Relaxed structures: Y4P2S3

In Y4P2S3, one S atom in 9 was replaced by F, Cl or I. All runs used one cell of 27 atoms, in which the atoms and the lattice relaxed.

Y4P2S3 (P-6m2), relaxed in LDA (VASP):
{"group": "P-6m2", "cell": {"a": 8.051, "c": 3.745}, "sites": [["P", "1a", 0, 0, 0], ["P", "1e", "2/3", "1/3", 0], ["S", "3k", 0.2006, 0.4012, 0.5], ["Y", "1c", "1/3", "2/3", 0], ["Y", "3k", 0.3265, 0.1633, 0.5]]}

F substituting for S in Y4P2S3 (P-6m2), 1 in 9, relaxed in LDA (VASP):
27
Lattice="-7.8443 0.117 -3.7349 3.8209 6.8519 -3.7349 4.026 -6.9732 -3.7403" pbc="T T T"
Y 1.944 1.049 -9.331
Y -1.863 1.239 -9.34
Y -3.738 -2.08 -7.488
P -0.081 -0.079 -7.485
P -3.933 2.293 -7.489
S 5.457 -1.388 -5.805
S -3.651 -3.956 -5.657
S -0.146 2.713 -5.707
S -1.624 5.499 -5.746
Y 2.024 -5.834 -5.577
Y -0.167 -2.234 -5.611
F -2.317 -1.341 -5.605
S -5.249 -1.189 -5.553
Y -2.016 0.968 -5.599
Y 1.864 1.074 -5.605
Y -4.038 4.666 -5.633
S 3.952 -4.16 -5.464
S 2.279 -1.487 -5.503
S 1.529 5.415 -5.405
P 0.022 -4.557 -3.722
Y -3.668 -2.201 -3.722
P -0.106 -0.035 -3.725
P -7.814 0.135 -3.735
P -3.925 2.38 -3.735
Y -0.264 4.493 -3.735
Y 0.143 -2.237 -1.87
Y 1.883 1.154 -1.879

Cl substituting for S in Y4P2S3 (P-6m2), 1 in 9, relaxed in LDA (VASP):
27
Lattice="-8.0365 0.0249 -3.7281 3.9967 6.9723 -3.7281 4.04 -6.9975 -3.7285" pbc="T T T"
Y -0.015 -2.284 -9.322
Y 1.967 1.112 -9.322
Y -1.948 1.164 -9.323
P -3.999 2.356 -7.453
P -0.024 -0.004 -7.437
Y -0.094 4.628 -7.408
S 1.595 5.556 -5.671
S 4.01 -4.201 -5.646
S -3.954 -4.148 -5.576
Y 0.046 -2.303 -5.592
S -5.569 -1.351 -5.609
Cl -2.433 -1.405 -5.592
S 2.421 -1.404 -5.628
Y 1.976 1.141 -5.592
Y -1.971 1.191 -5.593
S -0.005 2.799 -5.556
S 5.609 -1.397 -5.514
S -1.633 5.572 -5.539
Y 3.961 -2.395 -3.777
P 0.041 -4.642 -3.732
P -0.015 -0.019 -3.748
P -4.035 2.335 -3.728
Y 0.037 4.686 -3.728
P 3.992 6.97 -3.728
Y 0.035 -2.269 -1.861
Y -1.985 1.129 -1.863
Y 1.947 1.147 -1.863

I substituting for S in Y4P2S3 (P-6m2), 1 in 9, relaxed in LDA (VASP):
27
Lattice="-8.1156 0.0212 -3.7538 4.0395 7.0389 -3.7538 4.0685 -7.0469 -3.7377" pbc="T T T"
Y -0.048 -2.215 -9.374
Y -1.986 1.143 -9.352
Y 1.953 1.147 -9.377
P -0.009 0.04 -7.452
P -4.001 2.488 -7.494
Y -0.301 4.67 -7.409
S 4.049 -4.265 -5.812
S 1.573 5.605 -5.82
S -5.69 -1.393 -5.719
S 2.516 -1.381 -5.686
Y 0.243 -2.479 -5.641
I -2.414 -1.385 -5.623
Y 1.94 1.129 -5.623
Y -2.032 1.463 -5.604
S 0.054 2.883 -5.559
S -4.059 -4.218 -5.527
S 5.633 -1.427 -5.425
S -1.676 5.652 -5.433
P 0.146 -4.696 -3.751
Y 3.886 -2.583 -3.836
P 0.022 -0.015 -3.794
P -4.096 2.342 -3.754
Y 0.14 4.788 -3.754
P 4.024 7.03 -3.754
Y -0.011 -2.278 -1.894
Y -1.95 1.079 -1.871
Y 1.962 1.131 -1.869
